Relaxed structures from a DFT study of the reaction Cl* + H* → HCl (ligand's removal by adsorbed hydrogen; following HCl → Cl* + H*) on bare Rh(111)

They can include metastable forms and reference structures, such as a clean host or a free molecule. Learned potentials proposed many of the starting structures, and made any amorphous part.

A slab (ClHRh64, net moment 0.9 μB), relaxed in r2SCAN+rVV10 with the first 32 atoms held:
66
Lattice="10.7142 0 0 -5.3571 9.2788 0 0 0 20" pbc="T T F"
Rh 0 1.546 6
Rh 2.679 1.546 6
Rh 5.357 1.546 6
Rh 8.036 1.546 6
Rh -1.339 3.866 6
Rh 1.339 3.866 6
Rh 4.018 3.866 6
Rh 6.696 3.866 6
Rh -2.679 6.186 6
Rh 0 6.186 6
Rh 2.679 6.186 6
Rh 5.357 6.186 6
Rh -4.018 8.506 6
Rh -1.339 8.506 6
Rh 1.339 8.506 6
Rh 4.018 8.506 6
Rh 1.339 0.773 8.187
Rh 4.018 0.773 8.187
Rh 6.696 0.773 8.187
Rh 9.375 0.773 8.187
Rh 0 3.093 8.187
Rh 2.679 3.093 8.187
Rh 5.357 3.093 8.187
Rh 8.036 3.093 8.187
Rh -1.339 5.413 8.187
Rh 1.339 5.413 8.187
Rh 4.018 5.413 8.187
Rh 6.696 5.413 8.187
Rh -2.679 7.732 8.187
Rh 0 7.732 8.187
Rh 2.679 7.732 8.187
Rh 5.357 7.732 8.187
Rh -0.001 0.003 10.338
Rh 5.358 0.003 10.337
Rh 8.035 0.001 10.338
Rh -1.339 2.318 10.338
Rh 1.341 2.321 10.337
Rh 4.018 2.319 10.337
Rh 6.694 2.318 10.347
Rh -2.678 4.638 10.333
Rh 2.68 4.637 10.336
Rh -4.018 6.959 10.333
Rh -1.339 6.959 10.334
Rh 1.341 6.961 10.338
Rh 4.016 6.958 10.339
Rh 2.679 0.018 10.366
Rh 0.014 4.629 10.366
Rh 5.343 4.628 10.367
Rh -0.028 1.53 12.494
Rh 2.677 1.503 12.528
Rh 5.363 1.519 12.527
Rh 8.059 1.535 12.533
Rh -1.34 3.876 12.491
Rh 1.301 3.889 12.528
Rh 4.04 3.896 12.52
Rh 6.709 3.897 12.53
Rh -2.679 6.188 12.494
Rh -0.01 6.197 12.495
Rh 2.679 6.22 12.493
Rh 5.367 6.196 12.496
Rh -4.022 8.494 12.495
Rh -1.336 8.495 12.495
Rh 1.338 8.494 12.494
Rh 4.019 8.506 12.498
H 6.708 2.325 13.487
Cl 2.671 3.096 14.367

A slab (ClHRh64, net moment 0.8 μB), relaxed in r2SCAN+rVV10 with the first 32 atoms held:
66
Lattice="10.7142 0 0 -5.3571 9.2788 0 0 0 20" pbc="T T F"
Rh 0 1.546 6
Rh 2.679 1.546 6
Rh 5.357 1.546 6
Rh 8.036 1.546 6
Rh -1.339 3.866 6
Rh 1.339 3.866 6
Rh 4.018 3.866 6
Rh 6.696 3.866 6
Rh -2.679 6.186 6
Rh 0 6.186 6
Rh 2.679 6.186 6
Rh 5.357 6.186 6
Rh -4.018 8.506 6
Rh -1.339 8.506 6
Rh 1.339 8.506 6
Rh 4.018 8.506 6
Rh 1.339 0.773 8.187
Rh 4.018 0.773 8.187
Rh 6.696 0.773 8.187
Rh 9.375 0.773 8.187
Rh 0 3.093 8.187
Rh 2.679 3.093 8.187
Rh 5.357 3.093 8.187
Rh 8.036 3.093 8.187
Rh -1.339 5.413 8.187
Rh 1.339 5.413 8.187
Rh 4.018 5.413 8.187
Rh 6.696 5.413 8.187
Rh -2.679 7.732 8.187
Rh 0 7.732 8.187
Rh 2.679 7.732 8.187
Rh 5.357 7.732 8.187
Rh 2.679 0 10.332
Rh 5.356 0 10.332
Rh 10.712 -0.001 10.338
Rh -1.34 2.32 10.338
Rh 1.341 2.322 10.338
Rh 6.694 2.322 10.339
Rh 0.003 4.636 10.338
Rh 2.681 4.64 10.339
Rh 5.355 4.639 10.34
Rh 8.032 4.636 10.338
Rh -1.34 6.959 10.333
Rh 4.018 6.957 10.336
Rh 2.68 9.278 10.338
Rh 4.018 2.339 10.375
Rh 1.354 6.949 10.365
Rh 6.681 6.949 10.365
Rh 0.001 1.545 12.498
Rh 2.651 1.517 12.529
Rh 5.384 1.517 12.529
Rh 8.033 1.544 12.497
Rh -1.339 3.866 12.497
Rh 1.301 3.854 12.492
Rh 6.735 3.853 12.492
Rh -2.667 6.185 12.495
Rh -0.013 6.184 12.494
Rh 2.641 6.211 12.526
Rh 5.394 6.211 12.526
Rh -4.01 8.512 12.494
Rh -1.34 8.488 12.489
Rh 1.331 8.512 12.494
Rh 4.018 8.541 12.493
Rh 4.018 3.843 12.566
H 4.018 2.257 13.497
Cl 4.017 5.493 14.382

A slab (ClHRh64, net moment 0.9 μB), relaxed in r2SCAN+rVV10 with the first 32 atoms held:
66
Lattice="10.7142 0 0 -5.3571 9.2788 0 0 0 20" pbc="T T F"
Rh 0 1.546 6
Rh 2.679 1.546 6
Rh 5.357 1.546 6
Rh 8.036 1.546 6
Rh -1.339 3.866 6
Rh 1.339 3.866 6
Rh 4.018 3.866 6
Rh 6.696 3.866 6
Rh -2.679 6.186 6
Rh 0 6.186 6
Rh 2.679 6.186 6
Rh 5.357 6.186 6
Rh -4.018 8.506 6
Rh -1.339 8.506 6
Rh 1.339 8.506 6
Rh 4.018 8.506 6
Rh 1.339 0.773 8.187
Rh 4.018 0.773 8.187
Rh 6.696 0.773 8.187
Rh 9.375 0.773 8.187
Rh 0 3.093 8.187
Rh 2.679 3.093 8.187
Rh 5.357 3.093 8.187
Rh 8.036 3.093 8.187
Rh -1.339 5.413 8.187
Rh 1.339 5.413 8.187
Rh 4.018 5.413 8.187
Rh 6.696 5.413 8.187
Rh -2.679 7.732 8.187
Rh 0 7.732 8.187
Rh 2.679 7.732 8.187
Rh 5.357 7.732 8.187
Rh 2.682 0.001 10.336
Rh 5.356 -0.001 10.344
Rh 8.033 0 10.345
Rh -1.337 2.32 10.328
Rh 4.02 2.316 10.339
Rh 0.001 4.641 10.333
Rh 2.682 4.639 10.338
Rh 5.357 4.637 10.34
Rh 8.034 4.638 10.334
Rh -4.018 6.961 10.337
Rh 1.34 6.962 10.335
Rh 4.017 6.96 10.339
Rh -5.356 9.277 10.339
Rh 1.356 2.313 10.363
Rh 6.679 2.306 10.377
Rh -1.338 6.979 10.367
Rh -0.009 1.551 12.491
Rh 2.632 1.57 12.52
Rh 8.08 1.566 12.519
Rh -1.338 3.871 12.491
Rh 1.33 3.879 12.494
Rh 4.019 3.901 12.495
Rh 6.706 3.891 12.501
Rh -2.682 6.173 12.495
Rh 0.005 6.178 12.494
Rh 2.681 6.184 12.496
Rh 5.358 6.185 12.497
Rh -4.046 8.487 12.494
Rh -1.353 8.458 12.534
Rh 1.371 8.464 12.518
Rh 4.031 8.498 12.501
Rh 5.367 1.582 12.564
H 6.789 0.771 13.467
Cl 3.892 0.757 14.387

A slab (ClHRh64, net moment 0.9 μB), relaxed in r2SCAN+rVV10 with the first 32 atoms held:
66
Lattice="10.7142 0 0 -5.3571 9.2788 0 0 0 20" pbc="T T F"
Rh 0 1.546 6
Rh 2.679 1.546 6
Rh 5.357 1.546 6
Rh 8.036 1.546 6
Rh -1.339 3.866 6
Rh 1.339 3.866 6
Rh 4.018 3.866 6
Rh 6.696 3.866 6
Rh -2.679 6.186 6
Rh 0 6.186 6
Rh 2.679 6.186 6
Rh 5.357 6.186 6
Rh -4.018 8.506 6
Rh -1.339 8.506 6
Rh 1.339 8.506 6
Rh 4.018 8.506 6
Rh 1.339 0.773 8.187
Rh 4.018 0.773 8.187
Rh 6.696 0.773 8.187
Rh 9.375 0.773 8.187
Rh 0 3.093 8.187
Rh 2.679 3.093 8.187
Rh 5.357 3.093 8.187
Rh 8.036 3.093 8.187
Rh -1.339 5.413 8.187
Rh 1.339 5.413 8.187
Rh 4.018 5.413 8.187
Rh 6.696 5.413 8.187
Rh -2.679 7.732 8.187
Rh 0 7.732 8.187
Rh 2.679 7.732 8.187
Rh 5.357 7.732 8.187
Rh -0.002 0.002 10.339
Rh 5.359 0.004 10.345
Rh 8.034 0.001 10.345
Rh 1.341 2.321 10.336
Rh 4.018 2.319 10.338
Rh 6.694 2.316 10.345
Rh 9.375 2.317 10.339
Rh 2.679 4.637 10.336
Rh 8.035 4.638 10.334
Rh -4.018 6.959 10.332
Rh -1.338 6.961 10.334
Rh 1.341 6.961 10.339
Rh 4.015 6.96 10.34
Rh 2.68 0.018 10.366
Rh 0.016 4.63 10.365
Rh 5.343 4.629 10.366
Rh -0.025 1.529 12.493
Rh 2.676 1.503 12.526
Rh 5.359 1.545 12.519
Rh 8.061 1.562 12.524
Rh -1.352 3.871 12.494
Rh 1.301 3.889 12.526
Rh 4.054 3.89 12.525
Rh 6.709 3.883 12.499
Rh -2.68 6.186 12.493
Rh -0.011 6.194 12.494
Rh 2.681 6.216 12.493
Rh 5.367 6.196 12.495
Rh -4.021 8.492 12.495
Rh -1.348 8.486 12.499
Rh 1.338 8.476 12.525
Rh 4.03 8.498 12.501
H 6.706 0.767 13.493
Cl 2.676 3.095 14.367

A slab (ClHRh64, net moment 0.9 μB), relaxed in r2SCAN+rVV10 with the first 32 atoms held:
66
Lattice="10.7142 0 0 -5.3571 9.2788 0 0 0 22.5" pbc="T T F"
Rh 0 1.546 6
Rh 2.679 1.546 6
Rh 5.357 1.546 6
Rh 8.036 1.546 6
Rh -1.339 3.866 6
Rh 1.339 3.866 6
Rh 4.018 3.866 6
Rh 6.696 3.866 6
Rh -2.679 6.186 6
Rh 0 6.186 6
Rh 2.679 6.186 6
Rh 5.357 6.186 6
Rh -4.018 8.506 6
Rh -1.339 8.506 6
Rh 1.339 8.506 6
Rh 4.018 8.506 6
Rh 1.339 0.773 8.187
Rh 4.018 0.773 8.187
Rh 6.696 0.773 8.187
Rh 9.375 0.773 8.187
Rh 0 3.093 8.187
Rh 2.679 3.093 8.187
Rh 5.357 3.093 8.187
Rh 8.036 3.093 8.187
Rh -1.339 5.413 8.187
Rh 1.339 5.413 8.187
Rh 4.018 5.413 8.187
Rh 6.696 5.413 8.187
Rh -2.679 7.732 8.187
Rh 0 7.732 8.187
Rh 2.679 7.732 8.187
Rh 5.357 7.732 8.187
Rh -0.002 0.002 10.339
Rh 5.359 0.004 10.346
Rh 8.034 0.001 10.345
Rh 1.341 2.321 10.336
Rh 4.018 2.319 10.338
Rh 6.694 2.316 10.345
Rh 9.375 2.317 10.339
Rh 2.679 4.637 10.336
Rh 8.034 4.638 10.334
Rh -4.018 6.96 10.332
Rh -1.338 6.961 10.334
Rh 1.341 6.96 10.339
Rh 4.015 6.96 10.34
Rh 2.68 0.018 10.366
Rh 0.016 4.63 10.365
Rh 5.343 4.629 10.366
Rh -0.025 1.529 12.493
Rh 2.676 1.503 12.525
Rh 5.359 1.545 12.519
Rh 8.061 1.562 12.524
Rh -1.352 3.871 12.494
Rh 1.301 3.888 12.526
Rh 4.054 3.89 12.525
Rh 6.709 3.883 12.499
Rh -2.679 6.186 12.493
Rh -0.011 6.194 12.494
Rh 2.681 6.216 12.493
Rh 5.367 6.195 12.495
Rh -4.021 8.492 12.495
Rh -1.348 8.486 12.499
Rh 1.338 8.476 12.525
Rh 4.031 8.498 12.501
H 6.705 0.766 13.493
Cl 2.676 3.095 14.367
